Relaxed structures from a DFT study of Ni substituting for Si at the coincidence interface of Si-terminated NiSi2(111) with Ta-terminated WC-type TaN(0001)

They can include metastable forms and reference structures, such as a clean host or a free molecule. Learned potentials proposed many of the starting structures, and made any amorphous part.

A slab (N36Ni36Si69Ta48, net moment 1.8 μB), relaxed in r2SCAN with the first 45 atoms held:
189
Lattice="9.52 3.2978 0 -7.616 6.5957 0 0 0 37.73" pbc="T T F"
N -1.901 5.497 13.609
N 4.792 1.668 13.718
N -0.963 2.733 13.705
N 0.956 4.913 13.718
N -4.764 6.067 13.705
N 5.685 6.612 13.718
N 0.023 7.691 13.705
N 0.003 0 13.788
N 1.926 2.192 13.76
N 6.664 3.868 13.76
N 3.811 4.398 13.818
N 2.843 7.133 13.76
Ta -2.244 3.912 15.079
Ta -0.357 5.992 15.079
Ta -3.102 6.586 15.079
Ta 6.405 2.235 15.177
Ta 0.641 3.232 15.177
Ta 4.386 7.726 15.177
Ta -1.255 1.158 15.26
Ta 3.573 2.709 15.299
Ta 5.392 5.036 15.299
Ta 2.468 5.448 15.299
Ta -5.982 7.107 15.26
Ta 1.534 8.226 15.26
Si 0.003 0 17.331
Si 5.538 3.339 17.341
Si 2.03 3.431 17.341
Si 3.864 6.423 17.341
Si -1.952 3.1 17.37
Si -3.952 6.74 17.37
Si 0.2 6.652 17.37
Ni -1.901 5.497 17.716
Ni 0.037 2.179 18.001
Ni -5.744 5.477 18.001
Ni 0.003 8.835 18.001
Ni 3.757 2.242 18.319
Ni 5.705 5.429 18.319
Ni 1.97 5.522 18.319
Si -3.797 4.417 18.76
Si -0.018 4.395 18.76
Si -1.888 7.679 18.76
Si 1.878 1.1 18.882
Si 7.633 4.373 18.882
Si 1.921 7.72 18.882
Si 3.811 4.398 19.055
Ta 1.588 0.552 6.509
Ta -1.267 1.099 6.509
Ta 6.35 2.201 6.506
Ta 3.493 2.751 6.511
Ta 0.638 3.298 6.506
Ta -2.22 3.847 6.5
Ta -5.076 4.398 6.506
Ta 5.396 4.947 6.511
Ta 2.543 5.497 6.511
Ta -0.313 6.048 6.5
Ta -3.172 6.598 6.5
Ta 1.59 8.246 6.509
N 0.003 0.001 7.983
N 4.762 1.654 7.977
N 1.908 2.199 7.982
N -0.948 2.747 7.976
N 6.666 3.85 7.982
N 3.811 4.398 7.986
N 0.958 4.946 7.977
N -1.901 5.497 7.968
N -4.76 6.047 7.976
N 5.712 6.595 7.977
N 2.858 7.145 7.982
N 0.004 7.698 7.976
Ta 1.588 0.551 9.402
Ta -1.267 1.099 9.402
Ta 6.35 2.202 9.396
Ta 3.494 2.751 9.406
Ta 0.639 3.297 9.396
Ta -2.22 3.847 9.383
Ta -5.077 4.397 9.397
Ta 5.395 4.947 9.406
Ta 2.543 5.496 9.406
Ta -0.312 6.047 9.383
Ta -3.172 6.599 9.383
Ta 1.59 8.246 9.402
N 4.764 1.659 10.845
N -0.948 2.742 10.843
N 0.962 4.942 10.845
N -1.901 5.497 10.819
N -4.764 6.049 10.843
N 5.706 6.593 10.845
N 0.008 7.701 10.843
N 0.003 0.001 10.862
N 1.912 2.198 10.859
N 6.666 3.853 10.859
N 3.811 4.398 10.869
N 2.855 7.143 10.859
Ta 1.588 0.554 12.315
Ta 6.357 2.21 12.296
Ta 3.499 2.755 12.328
Ta 0.643 3.287 12.296
Ta -2.226 3.841 12.256
Ta 8.251 4.394 12.315
Ta 5.39 4.949 12.328
Ta 2.543 5.489 12.328
Ta -0.304 6.044 12.256
Ta -3.174 6.607 12.256
Ta 4.433 7.697 12.296
Ta 1.593 8.245 12.315
Si -1.907 5.5 20.215
Si 0.006 2.202 20.355
Si -5.71 5.497 20.36
Si 0.009 8.797 20.36
Si 3.803 2.221 20.549
Si 1.927 5.496 20.546
Si 5.703 5.473 20.544
Ni -3.798 4.427 21.14
Ni -0.048 4.391 21.14
Ni 1.874 1.079 21.222
Ni 7.665 4.386 21.213
Ni -1.865 7.669 21.152
Ni 1.906 7.733 21.223
Ni 3.809 4.399 21.386
Si -1.916 3.301 21.977
Si 1.862 3.294 21.979
Si 5.75 3.28 21.98
Si -7.612 6.593 22.043
Si -3.793 6.595 21.95
Si 0.011 6.582 21.977
Si 3.819 6.63 22.003
Si -3.799 4.404 23.502
Si -0.03 4.399 23.502
Si 7.655 4.399 23.547
Si -1.876 7.678 23.512
Si 1.895 1.08 23.554
Si 3.81 4.402 23.643
Si 1.905 7.713 23.56
Ni -1.916 3.298 24.322
Ni 1.853 3.299 24.289
Ni 5.762 3.29 24.29
Ni -3.794 6.583 24.271
Ni 0.016 6.584 24.317
Ni 3.815 6.626 24.334
Ni -7.61 6.592 24.38
Si 3.809 2.201 24.993
Si -0.012 2.198 25.138
Si -5.694 5.51 25.142
Si -1.9 5.502 25.114
Si 1.91 5.493 25.122
Si 5.709 5.49 25.117
Si 0.01 8.78 25.142
Si 1.889 3.297 26.645
Si 5.728 3.292 26.645
Si -3.801 6.589 26.633
Si 0.014 0.005 26.715
Si -1.905 3.298 26.671
Si -0.004 6.598 26.679
Si 3.813 6.597 26.692
Ni 3.806 2.199 27.195
Ni -1.899 5.507 27.434
Ni 1.922 5.489 27.44
Ni 5.703 5.489 27.435
Ni -0.001 2.196 27.455
Ni -5.7 5.517 27.46
Ni -0.009 8.778 27.459
Si -3.803 4.411 28.223
Si 0.013 4.394 28.223
Si 7.599 4.386 28.226
Si 1.91 7.696 28.236
Si 2.015 1.173 28.309
Si 3.811 4.264 28.302
Si -2.024 7.759 28.306
Ni 3.806 2.197 29.651
Si -0.049 2.159 29.815
Si -5.727 5.486 29.821
Si -1.846 5.474 29.805
Si 1.908 5.518 29.811
Si 5.703 5.551 29.805
Si 0.02 8.773 29.82
Ni 0.051 4.341 30.491
Ni 7.54 4.377 30.492
Ni -3.779 4.463 30.489
Ni 1.908 7.692 30.521
Ni 1.785 1.034 30.579
Ni 3.811 4.529 30.57
Ni -1.792 7.622 30.575
Si 2.035 3.221 31.005
Si 5.576 3.22 31.004
Si -3.809 6.746 31.01
Si -1.903 3.296 31.219
Si 9.45 3.292 31.255
Si 0.039 6.54 31.256
Si 3.839 6.655 31.252
